Relaxed structures: CuZn(110) on Mo2N(101) (anti-anatase structure)

The metal film is strained to fit the substrate, and the learned potential PET-MAD placed it. DFT then relaxed the substrate's upper half and the film's two nearest planes, with the rest of the film rigid.

The interface (32 Cu, 60 Mo, 30 N and 32 Zn atoms), relaxed in r2SCAN+rVV10:
154
Lattice="-3.1461 3.8392 0 -15.3799 -11.5177 0 0 0 29.3289" pbc="T T F"
N -14.867 -9.421 5.5
N -13.05 -5.582 5.5
N -8.086 -5.582 5.5
N -6.269 -1.743 5.5
N -4.451 2.097 5.5
Mo -13.96 -7.499 5.693
Mo -12.142 -3.659 5.693
Mo -7.178 -3.659 5.693
Mo -5.361 0.18 5.693
Mo -0.397 0.18 5.693
N -15.643 -6.705 6.407
N -10.679 -6.705 6.407
N -8.862 -2.866 6.407
N -3.898 -2.866 6.407
N -2.081 0.973 6.407
Mo -16.507 -8.648 6.519
Mo -14.69 -4.809 6.519
Mo -9.726 -4.809 6.519
Mo -7.909 -0.969 6.519
Mo -2.945 -0.969 6.519
Mo -14.085 -9.79 7.386
Mo -12.267 -5.95 7.386
Mo -10.45 -2.111 7.386
Mo -5.486 -2.111 7.386
Mo -3.668 1.728 7.386
Mo -14.576 -7.211 8.244
Mo -12.759 -3.372 8.244
Mo -7.795 -3.372 8.244
Mo -5.978 0.467 8.244
Mo -1.014 0.467 8.244
Mo -17.017 -8.403 9.161
Mo -12.053 -8.403 9.161
N -16.221 -6.433 9.241
N -11.258 -6.432 9.241
Mo -10.236 -4.564 9.161
N -9.44 -2.593 9.241
N -4.477 -2.593 9.241
Mo -8.418 -0.725 9.161
Mo -3.454 -0.724 9.161
N -2.659 1.246 9.241
Mo -14.734 -9.474 10.222
N -13.738 -7.596 10.17
Mo -12.916 -5.634 10.222
Mo -7.953 -5.634 10.222
N -11.92 -3.756 10.17
N -6.956 -3.756 10.17
Mo -6.135 -1.795 10.222
N -5.139 0.083 10.17
N -0.175 0.083 10.17
Mo -4.318 2.044 10.222
Mo -10.449 -6.773 11.136
Mo -1.849 0.913 11.149
Mo -15.429 -6.795 11.161
Mo -8.617 -2.972 11.184
Mo -6.821 0.845 11.177
Mo -4.063 -0.44 11.929
Mo -12.695 -8.062 12.026
Mo -17.72 -8.042 12.049
Mo -5.896 -4.308 12.033
Mo -10.884 -4.246 11.996
Mo -13.522 -5.309 12.834
Mo -6.661 -1.604 12.801
Mo -15.347 -9.139 12.872
N -14.4 -7.274 12.923
Mo -8.612 -5.304 12.914
N -12.593 -3.423 12.913
N -5.72 0.31 12.885
N -0.922 0.424 12.949
Mo -5.033 2.377 12.903
N -7.567 -3.494 12.996
Mo -11.122 -6.544 13.871
Mo -15.974 -6.398 13.923
Mo -4.166 -3.034 14.015
Mo -9.108 -2.588 14.018
Mo -2.519 1.282 13.951
Mo -4.585 -0.174 14.595
Mo -11.635 -3.703 14.678
Mo -15.468 -11.35 14.756
Mo -13.666 -7.798 14.789
Mo -6.835 -4.082 14.873
Mo -16.181 -8.758 15.366
N -8.19 -0.902 15.36
Mo -13.512 -5.364 15.475
Mo -9.34 -5.185 15.463
Mo -6.445 -1.63 15.539
Mo -5.2 2.2 15.52
N -12.301 -8.887 15.635
N -11.331 -5.456 15.649
N -4.137 -1.858 15.633
N -2.867 2.339 15.744
Cu -13.799 -9.981 16.432
Cu -10.32 -2.468 16.688
Zn -3.158 0.758 17.146
Zn -14.897 -7.68 17.411
Cu -12.174 -8.203 17.51
Zn -9.543 -7.095 17.474
Cu -5.523 0.011 17.547
Zn -15.976 -10.227 17.573
Cu -17.518 -8.231 17.621
Cu -10.867 -4.964 17.63
Zn -8.43 -4.018 17.562
Zn -4.036 -2.036 17.619
Zn -8.107 -1.055 17.565
Cu -6.357 -2.876 17.792
Zn -13.179 -5.914 17.942
Cu -1.606 -1.113 17.941
Cu -14.167 -10.173 19.402
Zn -10.417 -3.342 19.435
Zn -11.272 -6.645 19.531
Cu -13.582 -7.634 19.62
Cu -9.095 -5.48 19.606
Zn -6.709 -4.622 19.568
Cu -3.496 -0.54 19.561
Cu -7.601 0.3 19.611
Cu -2.858 2.003 19.567
Zn -15.963 -8.414 19.67
Zn -14.987 -5.556 19.691
Cu -12.55 -4.47 19.733
Cu -8.104 -2.579 19.67
Zn -5.832 -1.466 19.666
Zn -5.249 1.207 19.734
Zn -1.049 0.27 19.793
Cu -16.231 -9.809 21.688
Zn -13.915 -8.849 21.688
Zn -17.804 -7.889 21.688
Cu -11.599 -7.889 21.688
Cu -15.488 -6.929 21.688
Zn -9.284 -6.929 21.688
Zn -13.172 -5.97 21.688
Cu -10.857 -5.01 21.688
Zn -8.541 -4.05 21.688
Cu -6.225 -3.09 21.688
Cu -10.114 -2.13 21.688
Zn -3.909 -2.13 21.688
Zn -7.798 -1.171 21.688
Cu -1.594 -1.171 21.688
Cu -5.483 -0.211 21.688
Zn -3.167 0.749 21.688
Cu -14.287 -10.289 23.743
Zn -15.86 -8.369 23.743
Cu -13.544 -7.409 23.743
Zn -11.228 -6.45 23.743
Zn -15.117 -5.49 23.743
Cu -8.912 -5.49 23.743
Cu -12.801 -4.53 23.743
Zn -6.597 -4.53 23.743
Zn -10.485 -3.57 23.743
Cu -8.17 -2.61 23.743
Zn -5.854 -1.651 23.743
Cu -3.538 -0.691 23.743
Cu -7.427 0.269 23.743
Zn -1.222 0.269 23.743
Zn -5.111 1.229 23.743
Cu -2.795 2.189 23.743

The substrate's slab alone (60 Mo and 30 N atoms), relaxed in r2SCAN+rVV10:
90
Lattice="-3.1461 3.8392 0 -15.3799 -11.5177 0 0 0 29.3289" pbc="T T F"
N -14.867 -9.421 5.5
N -13.05 -5.582 5.5
N -8.086 -5.582 5.5
N -6.269 -1.743 5.5
N -4.451 2.097 5.5
Mo -13.96 -7.499 5.693
Mo -12.142 -3.659 5.693
Mo -7.178 -3.659 5.693
Mo -5.361 0.18 5.693
Mo -0.397 0.18 5.693
N -15.643 -6.705 6.407
N -10.679 -6.705 6.407
N -8.862 -2.866 6.407
N -3.898 -2.866 6.407
N -2.081 0.973 6.407
Mo -16.507 -8.648 6.519
Mo -14.69 -4.809 6.519
Mo -9.726 -4.809 6.519
Mo -7.909 -0.969 6.519
Mo -2.945 -0.969 6.519
Mo -14.085 -9.79 7.386
Mo -12.267 -5.95 7.386
Mo -10.45 -2.111 7.386
Mo -5.486 -2.111 7.386
Mo -3.668 1.728 7.386
Mo -14.576 -7.211 8.244
Mo -12.759 -3.372 8.244
Mo -7.795 -3.372 8.244
Mo -5.978 0.467 8.244
Mo -1.014 0.467 8.244
Mo -17.017 -8.403 9.161
Mo -12.053 -8.403 9.161
N -16.221 -6.433 9.241
N -11.258 -6.432 9.241
Mo -10.236 -4.564 9.161
N -9.44 -2.593 9.241
N -4.477 -2.593 9.241
Mo -8.418 -0.725 9.161
Mo -3.454 -0.724 9.161
N -2.659 1.246 9.241
Mo -14.734 -9.474 10.222
N -13.738 -7.596 10.17
Mo -12.916 -5.634 10.222
Mo -7.953 -5.634 10.222
N -11.92 -3.756 10.17
N -6.956 -3.756 10.17
Mo -6.135 -1.795 10.222
N -5.139 0.083 10.17
N -0.175 0.083 10.17
Mo -4.318 2.044 10.222
Mo -15.42 -6.783 11.182
Mo -10.46 -6.795 11.196
Mo -8.611 -2.945 11.188
Mo -6.811 0.867 11.203
Mo -1.841 0.94 11.156
Mo -4.066 -0.42 11.933
Mo -12.683 -8.113 12.019
Mo -17.715 -8.046 11.996
Mo -10.862 -4.259 11.959
Mo -5.851 -4.288 12.03
Mo -13.462 -5.412 12.845
N -14.408 -7.3 12.93
N -12.549 -3.499 12.906
N -7.597 -3.522 12.916
Mo -6.606 -1.622 12.86
N -5.751 0.299 12.91
N -0.893 0.398 12.921
Mo -15.403 -9.083 12.978
Mo -8.646 -5.293 13.011
Mo -4.994 2.379 12.96
Mo -15.912 -6.361 14.048
Mo -2.449 1.236 13.965
Mo -10.988 -6.82 14.097
Mo -9.017 -2.546 14.091
Mo -4.108 -3.03 14.162
Mo -11.334 -3.836 14.535
Mo -4.533 -0.162 14.545
Mo -15.204 -11.377 14.619
Mo -13.584 -7.781 14.744
Mo -6.725 -3.96 14.718
Mo -16.069 -9.022 15.413
N -11.939 -8.581 15.373
Mo -9.106 -5.39 15.426
N -8.255 -0.944 15.423
Mo -5.063 2.244 15.444
Mo -13.269 -5.412 15.486
Mo -6.466 -1.589 15.537
N -11.151 -5.477 15.739
N -4.057 -1.706 15.699
N -2.848 2.367 15.724

The strained film alone (32 Cu and 32 Zn atoms), relaxed in r2SCAN+rVV10:
64
Lattice="-3.1461 3.8392 0 -15.3799 -11.5177 0 0 0 29.3289" pbc="T T F"
Zn -15.589 -10.567 17.271
Zn -14.355 -8.336 17.366
Cu -17.18 -8.625 17.527
Zn -9.397 -6.912 17.508
Zn -13.373 -5.845 17.488
Zn -8.556 -4.052 17.497
Zn -3.776 -2.161 17.506
Zn -7.787 -1.185 17.492
Zn -2.943 0.594 17.5
Cu -15.947 -6.441 17.56
Cu -11.824 -7.792 17.683
Cu -10.949 -4.977 17.682
Cu -6.18 -3.072 17.672
Cu -10.161 -2.146 17.666
Cu -5.377 -0.269 17.683
Cu -4.477 2.516 17.672
Cu -14.298 -10.3 19.626
Zn -15.859 -8.362 19.607
Cu -8.926 -5.475 19.625
Cu -12.812 -4.512 19.631
Cu -8.166 -2.606 19.626
Cu -3.507 -0.716 19.628
Cu -7.415 0.24 19.617
Zn -1.25 0.327 19.638
Cu -13.534 -7.441 19.656
Zn -11.243 -6.434 19.654
Zn -15.104 -5.509 19.673
Zn -6.598 -4.526 19.654
Zn -10.494 -3.556 19.666
Zn -5.831 -1.672 19.67
Zn -5.103 1.191 19.663
Cu -2.84 2.234 19.677
Cu -16.231 -9.809 21.688
Zn -13.915 -8.849 21.688
Zn -17.804 -7.889 21.688
Cu -11.599 -7.889 21.688
Cu -15.488 -6.929 21.688
Zn -9.284 -6.929 21.688
Zn -13.172 -5.97 21.688
Cu -10.857 -5.01 21.688
Zn -8.541 -4.05 21.688
Cu -6.225 -3.09 21.688
Cu -10.114 -2.13 21.688
Zn -3.909 -2.13 21.688
Zn -7.798 -1.171 21.688
Cu -1.594 -1.171 21.688
Cu -5.483 -0.211 21.688
Zn -3.167 0.749 21.688
Cu -14.287 -10.289 23.743
Zn -15.86 -8.369 23.743
Cu -13.544 -7.409 23.743
Zn -11.228 -6.45 23.743
Zn -15.117 -5.49 23.743
Cu -8.912 -5.49 23.743
Cu -12.801 -4.53 23.743
Zn -6.597 -4.53 23.743
Zn -10.485 -3.57 23.743
Cu -8.17 -2.61 23.743
Zn -5.854 -1.651 23.743
Cu -3.538 -0.691 23.743
Cu -7.427 0.269 23.743
Zn -1.222 0.269 23.743
Zn -5.111 1.229 23.743
Cu -2.795 2.189 23.743

The substrate's slab alone (60 Mo and 30 N atoms), relaxed in r2SCAN+rVV10:
90
Lattice="-3.1461 3.8392 0 -15.3799 -11.5177 0 0 0 29.3289" pbc="T T F"
N -14.867 -9.421 5.5
N -13.05 -5.582 5.5
N -8.086 -5.582 5.5
N -6.269 -1.743 5.5
N -4.451 2.097 5.5
Mo -13.96 -7.499 5.693
Mo -12.142 -3.659 5.693
Mo -7.178 -3.659 5.693
Mo -5.361 0.18 5.693
Mo -0.397 0.18 5.693
N -15.643 -6.705 6.407
N -10.679 -6.705 6.407
N -8.862 -2.866 6.407
N -3.898 -2.866 6.407
N -2.081 0.973 6.407
Mo -16.507 -8.648 6.519
Mo -14.69 -4.809 6.519
Mo -9.726 -4.809 6.519
Mo -7.909 -0.969 6.519
Mo -2.945 -0.969 6.519
Mo -14.085 -9.79 7.386
Mo -12.267 -5.95 7.386
Mo -10.45 -2.111 7.386
Mo -5.486 -2.111 7.386
Mo -3.668 1.728 7.386
Mo -14.576 -7.211 8.244
Mo -12.759 -3.372 8.244
Mo -7.795 -3.372 8.244
Mo -5.978 0.467 8.244
Mo -1.014 0.467 8.244
Mo -17.017 -8.403 9.161
Mo -12.053 -8.403 9.161
N -16.221 -6.433 9.241
N -11.258 -6.432 9.241
Mo -10.236 -4.564 9.161
N -9.44 -2.593 9.241
N -4.477 -2.593 9.241
Mo -8.418 -0.725 9.161
Mo -3.454 -0.724 9.161
N -2.659 1.246 9.241
Mo -14.734 -9.474 10.222
N -13.738 -7.596 10.17
Mo -12.916 -5.634 10.222
Mo -7.953 -5.634 10.222
N -11.92 -3.756 10.17
N -6.956 -3.756 10.17
Mo -6.135 -1.795 10.222
N -5.139 0.083 10.17
N -0.175 0.083 10.17
Mo -4.318 2.044 10.222
Mo -15.406 -6.773 11.166
Mo -10.443 -6.773 11.166
Mo -8.625 -2.933 11.166
Mo -6.808 0.906 11.166
Mo -1.844 0.906 11.166
Mo -17.647 -8.088 11.986
Mo -12.684 -8.088 11.986
Mo -10.866 -4.249 11.986
Mo -5.903 -4.249 11.986
Mo -4.085 -0.41 11.986
Mo -15.322 -9.191 12.933
N -14.392 -7.334 12.925
Mo -13.505 -5.352 12.933
Mo -8.541 -5.352 12.933
N -12.574 -3.495 12.925
N -7.611 -3.495 12.925
Mo -6.723 -1.513 12.933
N -5.793 0.345 12.925
N -0.83 0.344 12.925
Mo -4.906 2.326 12.933
Mo -15.926 -6.592 14.032
Mo -10.962 -6.592 14.032
Mo -9.145 -2.752 14.032
Mo -4.181 -2.753 14.032
Mo -2.363 1.087 14.032
Mo -18.291 -7.722 14.633
Mo -13.327 -7.722 14.633
Mo -11.51 -3.883 14.633
Mo -6.546 -3.883 14.633
Mo -4.729 -0.044 14.633
Mo -15.721 -9.124 15.431
Mo -13.904 -5.285 15.431
Mo -8.94 -5.285 15.431
Mo -7.123 -1.446 15.431
Mo -2.159 -1.446 15.431
N -12.668 -9.207 15.699
N -10.851 -5.368 15.699
N -9.034 -1.529 15.699
N -4.07 -1.529 15.699
N -2.252 2.31 15.699

The strained film alone (32 Cu and 32 Zn atoms), relaxed in r2SCAN+rVV10:
64
Lattice="-3.1461 3.8392 0 -15.3799 -11.5177 0 0 0 29.3289" pbc="T T F"
Zn -15.126 -8.717 17.858
Zn -10.494 -6.797 17.858
Zn -14.383 -5.837 17.858
Zn -9.751 -3.918 17.858
Zn -5.12 -1.998 17.858
Zn -9.009 -1.038 17.858
Zn -0.488 -0.078 17.858
Zn -4.377 0.882 17.858
Cu -12.81 -7.758 18.031
Cu -16.699 -6.798 18.031
Cu -8.178 -5.838 18.031
Cu -12.067 -4.878 18.031
Cu -7.436 -2.959 18.031
Cu -2.804 -1.039 18.031
Cu -6.693 -0.079 18.031
Cu -2.061 1.84 18.031
Cu -15.495 -10.158 19.999
Zn -13.18 -9.198 20.033
Zn -17.069 -8.238 20.033
Cu -14.753 -7.279 19.999
Zn -12.438 -6.318 20.033
Cu -10.121 -5.359 19.999
Cu -14.01 -4.399 19.999
Zn -7.806 -4.399 20.033
Zn -11.695 -3.439 20.033
Cu -5.49 -3.44 19.999
Cu -9.379 -2.48 19.999
Zn -7.063 -1.519 20.033
Cu -4.747 -0.56 19.999
Zn -2.432 0.401 20.033
Zn -6.321 1.36 20.033
Cu -4.004 2.319 19.999
Zn -15.122 -8.719 22.054
Cu -12.806 -7.759 22.054
Cu -16.695 -6.799 22.054
Zn -10.491 -6.799 22.054
Zn -14.379 -5.839 22.054
Cu -8.175 -5.839 22.054
Cu -12.063 -4.879 22.054
Zn -9.748 -3.92 22.054
Cu -7.432 -2.96 22.054
Zn -5.116 -2 22.054
Zn -9.005 -1.04 22.054
Cu -2.801 -1.04 22.054
Cu -6.689 -0.08 22.054
Zn -0.485 -0.081 22.054
Zn -4.374 0.879 22.054
Cu -2.058 1.839 22.054
Cu -15.493 -10.158 24.109
Zn -13.178 -9.199 24.109
Zn -17.066 -8.239 24.109
Cu -14.751 -7.279 24.109
Zn -12.435 -6.319 24.109
Cu -10.119 -5.359 24.109
Cu -14.008 -4.399 24.109
Zn -7.803 -4.4 24.109
Zn -11.692 -3.44 24.109
Cu -5.488 -3.44 24.109
Cu -9.377 -2.48 24.109
Zn -7.061 -1.52 24.109
Cu -4.745 -0.56 24.109
Zn -2.429 0.399 24.109
Zn -6.318 1.359 24.109
Cu -4.002 2.319 24.109
